Relaxed surfaces of Y4Hf5N10 (C2/m)

Miller indices refer to the conventional cell with roughly a = 17.4 Å, b = 3.3 Å, c = 9.3 Å, beta = 105.5°. A slab's termination, or an adsorbate's site, needn't be the most stable one. Unless it was free, the lattice is the bulk crystal's, which may come from another functional.

A (10-2) slab (25 Hf, 50 N and 20 Y atoms), relaxed in r2SCAN:
95
Lattice="3.2801 0 0 0 33.5718 0 0 0 25.1443" pbc="T T F"
Y 0 6.866 7.845
N 1.64 5.191 7.882
N 1.64 11.707 7.873
Y 0 13.502 7.887
N 1.64 15.275 7.941
N 1.64 24.868 7.917
N 1.64 31.264 7.858
N 1.64 8.67 7.958
N 1.64 18.326 7.981
Y 0 20.091 8
N 1.64 21.825 8.039
Hf 0 30.07 7.979
N 1.64 2.271 8.139
Hf 0 3.519 8.069
Hf 0 10.194 8.072
Hf 0 16.813 8.068
Hf 0 23.477 8.142
N 1.64 28.348 8.137
Y 0 26.644 8.245
Y 1.64 32.151 9.874
Hf 1.64 1.809 10.13
N 0 16.704 10.094
N 0 23.19 10.142
N 0 30.283 10.114
N 0 3.444 10.208
N 0 6.994 10.238
N 0 10.091 10.18
N 0 13.623 10.233
Y 1.64 5.26 10.274
Hf 1.64 8.52 10.256
Y 1.64 11.856 10.301
Hf 1.64 15.158 10.299
N 0 20.184 10.345
Hf 1.64 21.821 10.285
Hf 1.64 28.606 10.291
N 0 0.317 10.353
N 0 27.265 10.433
Y 1.64 18.397 10.577
N 1.64 8.457 12.436
N 1.64 15.002 12.38
Y 0 23.843 12.352
Hf 0 13.624 12.508
N 1.64 22.013 12.456
Hf 0 27.057 12.521
N 1.64 28.671 12.508
Y 0 30.506 12.517
Hf 0 0.219 12.572
N 1.64 1.782 12.561
Y 0 3.504 12.628
N 1.64 5.339 12.637
Hf 0 6.953 12.623
Hf 0 20.387 12.636
N 1.64 32.228 12.583
N 1.64 11.997 12.688
N 1.64 25.553 12.708
Y 0 10.167 12.792
N 1.64 19.008 12.764
Y 1.64 15.613 14.568
N 0 6.746 14.711
N 0 0.122 14.791
N 0 13.827 14.8
Hf 1.64 18.852 14.845
Y 1.64 22.154 14.843
Hf 1.64 5.404 14.853
Hf 1.64 12.189 14.859
N 0 20.387 14.912
Hf 1.64 25.49 14.888
N 0 27.016 14.906
Y 1.64 28.75 14.871
N 0 30.566 14.936
N 0 3.727 15.03
N 0 10.821 15.002
N 0 23.919 14.965
Hf 1.64 32.201 15.014
N 0 17.307 15.05
Y 1.64 1.859 15.27
Y 0 7.366 16.9
N 1.64 5.662 17.007
Hf 0 10.533 17.003
N 1.64 31.739 17.005
N 1.64 12.185 17.105
Y 0 13.92 17.144
Hf 0 17.197 17.076
Hf 0 23.817 17.072
Hf 0 30.492 17.075
Hf 0 3.94 17.165
N 1.64 9.142 17.227
N 1.64 15.684 17.163
N 1.64 18.735 17.203
N 1.64 25.34 17.186
N 1.64 2.747 17.287
Y 0 20.509 17.258
N 1.64 22.304 17.271
Y 0 27.144 17.299
N 1.64 28.819 17.263

A (20-3) slab (20 Hf, 40 N and 16 Y atoms), relaxed in r2SCAN:
76
Lattice="3.2801 0 0 1.6401 25.3945 0 0 0 27.5083" pbc="T T F"
N 3.28 7.037 7.74
Hf 1.64 5.853 7.992
N 3.28 4.152 8.319
N 3.28 0.671 8.427
Y 1.64 2.46 8.585
N 1.64 23.047 8.823
Hf 3.28 24.696 8.778
Y 3.28 21.313 8.94
N 1.64 19.549 9.075
N 1.64 16.504 9.295
Hf 3.28 18.049 9.29
Y 3.28 14.724 9.391
N 1.64 12.933 9.543
Y 3.28 8.112 9.676
N 1.64 9.916 9.895
Hf 3.28 11.439 9.858
N 1.64 6.249 10.084
Hf 3.28 4.605 10.434
N 1.64 3.281 10.718
N 3.28 24.596 10.797
Hf 1.64 23.243 11.063
N 3.28 18.113 11.319
N 3.28 21.615 11.264
Hf 1.64 16.587 11.65
N 3.28 15.046 11.715
Y 1.64 19.852 11.654
Y 1.64 13.288 11.943
N 3.28 11.501 11.955
Hf 1.64 9.913 12.162
N 3.28 8.41 12.298
Y 1.64 6.67 12.455
N 3.28 4.866 12.667
Hf 1.64 3.284 12.815
Y 1.64 0.063 12.932
N 3.28 1.8 13.174
N 1.64 23.647 13.207
Hf 3.28 22.03 13.527
N 1.64 16.616 13.736
N 1.64 20.665 13.772
Hf 3.28 15.252 13.982
N 1.64 10.087 14.335
N 1.64 13.634 14.301
Y 3.28 11.824 14.576
Hf 3.28 8.603 14.693
N 1.64 7.021 14.842
Y 3.28 5.217 15.053
N 1.64 3.477 15.21
Hf 3.28 1.974 15.346
N 1.64 0.386 15.554
Y 1.64 23.993 15.565
N 3.28 22.235 15.793
Y 1.64 17.43 15.854
Hf 1.64 20.694 15.858
N 3.28 15.666 16.244
N 3.28 19.168 16.19
Hf 1.64 14.038 16.446
N 3.28 12.685 16.711
N 3.28 8.605 16.79
Hf 1.64 7.282 17.075
N 3.28 5.638 17.424
N 3.28 1.971 17.613
Hf 1.64 0.447 17.651
Y 1.64 3.774 17.832
N 1.64 24.349 17.965
Y 3.28 22.557 18.118
Hf 3.28 19.232 18.218
N 1.64 20.778 18.214
N 1.64 17.732 18.433
Y 3.28 15.968 18.568
Hf 3.28 12.586 18.73
N 1.64 14.234 18.686
Y 3.28 9.427 18.923
N 1.64 11.216 19.081
N 1.64 7.735 19.189
Hf 3.28 6.034 19.516
N 1.64 4.85 19.768

A (001) slab (10 Hf, 20 N and 8 Y atoms), relaxed in r2SCAN:
38
Lattice="3.2801 0 0 -1.6401 8.6017 0 0 0 31.9725" pbc="T T F"
N 1.64 4.161 7.697
Hf 0 5.388 7.987
N 1.64 7.032 8.28
Y 1.64 0.054 8.674
N 0 1.704 9.316
Hf 1.64 3.198 9.508
N 0 4.76 10.014
Y 1.64 6.481 10.604
N 0 8.158 11.02
Hf 0 1.063 11.467
N 1.64 2.542 11.841
Y 0 4.179 12.381
N 1.64 5.93 12.892
Hf 0 7.456 13.354
N 0 0.36 13.544
Y 1.64 1.899 14.403
N 0 3.693 14.734
Hf 1.64 5.316 15.044
N 0 6.669 15.28
N 1.64 1.932 16.692
Hf 0 3.285 16.929
N 1.64 4.908 17.239
Y 0 6.703 17.569
N 1.64 8.242 18.428
Hf 1.64 1.146 18.619
N 0 2.672 19.081
Y 1.64 4.422 19.591
N 0 6.06 20.131
Hf 1.64 7.539 20.505
N 1.64 0.444 20.953
Y 0 2.121 21.368
N 1.64 3.842 21.959
Hf 0 5.404 22.464
N 1.64 6.898 22.657
Y 0 8.548 23.298
N 0 1.57 23.692
Hf 1.64 3.214 23.986
N 0 4.441 24.276
